Relaxed surfaces of Co3Fe2Pd5 (P4/mmm)

Miller indices refer to the conventional cell with roughly a = 2.8 Å, c = 16.7 Å. A slab's termination, or an adsorbate's site, needn't be the most stable one. Unless it was free, the lattice is the bulk crystal's, which may come from another functional.

A (001) slab (3 Co, 2 Fe and 5 Pd atoms, net moment 13 μB), relaxed in r2SCAN with the first 4 atoms held:
10
Lattice="2.8099 0 0 0 2.8099 0 0 0 29.0748" pbc="T T F"
Co 1.405 1.405 12.681
Fe 0 0 14.058
Co 1.405 1.405 15.497
Fe 0 0 16.936
Pd 0 0 7.174
Pd 1.405 1.405 9.061
Pd 0 0 11.016
Co 1.405 1.405 18.319
Pd 0 0 19.973
Pd 1.405 1.405 21.893

A (001) slab (3 Co, 2 Fe and 5 Pd atoms, net moment 13.1 μB), relaxed in r2SCAN with the first 4 atoms held:
10
Lattice="2.8099 0 0 0 2.8099 0 0 0 29.0343" pbc="T T F"
Pd 0 0 12.938
Co 1.405 1.405 14.6
Fe 0 0 15.977
Co 1.405 1.405 17.416
Pd 1.405 1.405 7.194
Pd 0 0 9.069
Pd 1.405 1.405 10.978
Fe 0 0 18.856
Co 1.405 1.405 20.232
Pd 0 0 21.888

A (105) slab (15 Co, 10 Fe and 25 Pd atoms, net moment 66.4 μB), relaxed in r2SCAN:
50
Lattice="2.8099 0 0 0 21.8344 0 0 0 23.5737" pbc="T T F"
Co 1.405 1.251 7.206
Pd 0 3.413 7.155
Fe 0 21.056 7.161
Pd 1.405 5.817 7.403
Co 1.405 19.075 7.459
Pd 0 8.184 7.604
Fe 0 17.086 7.619
Pd 1.405 10.536 7.779
Co 1.405 15.096 7.836
Pd 0 12.937 7.868
Co 1.405 21.297 9.092
Pd 0 1.639 9.264
Fe 0 19.324 9.385
Pd 1.405 4.031 9.488
Co 1.405 17.303 9.591
Pd 0 6.404 9.696
Fe 0 15.303 9.772
Pd 1.405 8.782 9.931
Co 1.405 13.349 10
Pd 0 11.174 10.088
Pd 0 21.637 11.297
Co 1.405 19.476 11.36
Pd 1.405 2.217 11.586
Fe 0 17.517 11.607
Pd 0 4.589 11.787
Co 1.405 15.506 11.787
Pd 1.405 6.961 11.987
Fe 0 13.496 11.967
Co 1.405 11.537 12.214
Pd 0 9.376 12.277
Pd 0 19.839 13.485
Pd 1.405 0.396 13.642
Co 1.405 17.664 13.574
Fe 0 15.71 13.802
Pd 0 2.774 13.878
Co 1.405 13.71 13.982
Pd 1.405 5.148 14.086
Fe 0 11.689 14.188
Pd 0 7.54 14.31
Co 1.405 9.716 14.482
Co 1.405 15.917 15.738
Pd 0 18.076 15.706
Pd 1.405 20.477 15.795
Pd 0 0.995 15.97
Fe 0 13.927 15.955
Co 1.405 11.938 16.115
Pd 1.405 3.361 16.171
Pd 0 5.765 16.419
Co 1.405 7.928 16.368
Fe 0 9.957 16.413

A (103) slab (15 Co, 10 Fe and 25 Pd atoms, net moment 66.8 μB), relaxed in r2SCAN:
50
Lattice="2.8099 0 0 0 18.7194 0 0 0 26.8515" pbc="T T F"
Co 1.405 11.807 7.277
Pd 0 9.632 7.621
Fe 0 16.328 7.924
Pd 1.405 7.25 8.094
Co 1.405 14.319 8.359
Pd 0 4.893 8.474
Pd 1.405 2.538 8.838
Fe 0 12.446 9.049
Pd 0 0.141 9.052
Co 1.405 10.549 9.573
Co 1.405 16.808 9.717
Pd 0 8.418 10.184
Fe 0 14.92 10.274
Pd 1.405 6.02 10.576
Pd 0 3.645 10.943
Co 1.405 13.024 10.933
Pd 1.405 1.277 11.269
Fe 0 11.086 11.507
Pd 0 17.66 11.687
Co 1.405 9.236 12.17
Co 1.405 15.531 12.154
Pd 0 7.127 12.696
Fe 0 13.676 12.82
Pd 1.405 4.731 13.042
Pd 0 2.401 13.426
Co 1.405 11.76 13.426
Pd 1.405 0.071 13.81
Fe 0 9.845 14.031
Pd 0 16.393 14.156
Co 1.405 7.989 14.698
Co 1.405 14.284 14.681
Pd 0 5.861 15.165
Fe 0 12.434 15.344
Pd 1.405 3.524 15.583
Pd 0 1.156 15.908
Co 1.405 10.497 15.918
Pd 1.405 17.501 16.275
Fe 0 8.6 16.577
Pd 0 15.102 16.667
Co 1.405 6.712 17.135
Co 1.405 12.972 17.279
Pd 0 4.66 17.799
Fe 0 11.074 17.803
Pd 1.405 2.263 18.014
Pd 0 18.627 18.378
Co 1.405 9.201 18.493
Pd 1.405 16.271 18.758
Fe 0 7.192 18.928
Pd 0 13.889 19.23
Co 1.405 11.713 19.575

A (110) slab (18 Co, 12 Fe and 30 Pd atoms, net moment 78.9 μB), relaxed in r2SCAN:
60
Lattice="3.9737 0 0 0 16.7141 0 0 0 24.2143" pbc="T T F"
Fe 1.987 1.378 7.079
Fe 1.987 15.336 7.079
Co 0 0 7.211
Co 0 2.802 7.24
Pd 1.987 4.43 7.155
Pd 0 6.452 7.235
Pd 0 10.262 7.235
Pd 1.987 12.284 7.155
Co 0 13.912 7.24
Pd 1.987 8.357 7.262
Co 1.987 0 9.1
Fe 0 1.413 9.121
Co 1.987 2.786 9.062
Pd 0 4.457 9.132
Pd 0 12.257 9.132
Co 1.987 13.928 9.062
Fe 0 15.301 9.121
Pd 1.987 6.4 9.157
Pd 0 8.357 9.178
Pd 1.987 10.314 9.157
Co 0 0 11.121
Fe 1.987 1.438 11.105
Co 0 2.801 11.109
Pd 1.987 4.446 11.11
Pd 0 6.421 11.126
Pd 1.987 8.357 11.119
Pd 0 10.293 11.126
Pd 1.987 12.268 11.11
Co 0 13.913 11.109
Fe 1.987 15.276 11.105
Co 1.987 0 13.093
Fe 0 1.438 13.109
Co 1.987 2.801 13.106
Pd 0 4.446 13.104
Pd 1.987 6.421 13.089
Pd 0 8.357 13.095
Pd 1.987 10.293 13.089
Pd 0 12.268 13.104
Co 1.987 13.913 13.106
Fe 0 15.276 13.109
Pd 1.987 8.357 15.036
Co 0 0 15.115
Fe 1.987 1.413 15.093
Pd 1.987 4.457 15.083
Pd 0 6.4 15.058
Pd 0 10.314 15.058
Pd 1.987 12.257 15.083
Fe 1.987 15.301 15.093
Co 0 2.786 15.152
Co 0 13.928 15.152
Co 1.987 0 17.004
Co 1.987 2.802 16.974
Pd 1.987 6.452 16.98
Pd 0 8.357 16.952
Pd 1.987 10.262 16.98
Co 1.987 13.912 16.974
Fe 0 1.378 17.135
Pd 0 4.43 17.059
Pd 0 12.284 17.059
Fe 0 15.336 17.135

A (001) slab (12 Co, 8 Fe and 20 Pd atoms, net moment 51.7 μB), relaxed in r2SCAN:
40
Lattice="2.8099 0 0 0 11.2394 0 0 0 30.9941" pbc="T T F"
Pd 0 8.486 7.307
Pd 0 11.182 7.307
Pd 1.405 1.499 9.02
Pd 1.405 6.93 9.02
Pd 1.405 4.215 9.073
Pd 1.405 9.834 9.176
Pd 0 0.034 11.024
Pd 0 2.82 11.012
Pd 0 5.61 11.012
Pd 0 8.396 11.024
Co 1.405 1.434 12.684
Co 1.405 4.215 12.689
Co 1.405 6.996 12.684
Co 1.405 9.834 12.658
Fe 0 0.006 14.04
Fe 0 8.424 14.04
Fe 0 2.818 14.074
Fe 0 5.612 14.074
Co 1.405 1.405 15.497
Co 1.405 4.215 15.519
Co 1.405 7.025 15.497
Co 1.405 9.834 15.475
Fe 0 8.438 16.92
Fe 0 11.231 16.92
Fe 0 2.804 16.954
Fe 0 5.625 16.954
Co 1.405 1.376 18.311
Co 1.405 4.215 18.336
Co 1.405 7.054 18.311
Co 1.405 9.834 18.305
Pd 0 2.776 19.97
Pd 0 5.653 19.97
Pd 0 8.44 19.982
Pd 0 11.229 19.982
Pd 1.405 4.215 21.818
Pd 1.405 9.834 21.921
Pd 1.405 1.31 21.974
Pd 1.405 7.119 21.974
Pd 0 2.867 23.687
Pd 0 5.563 23.687
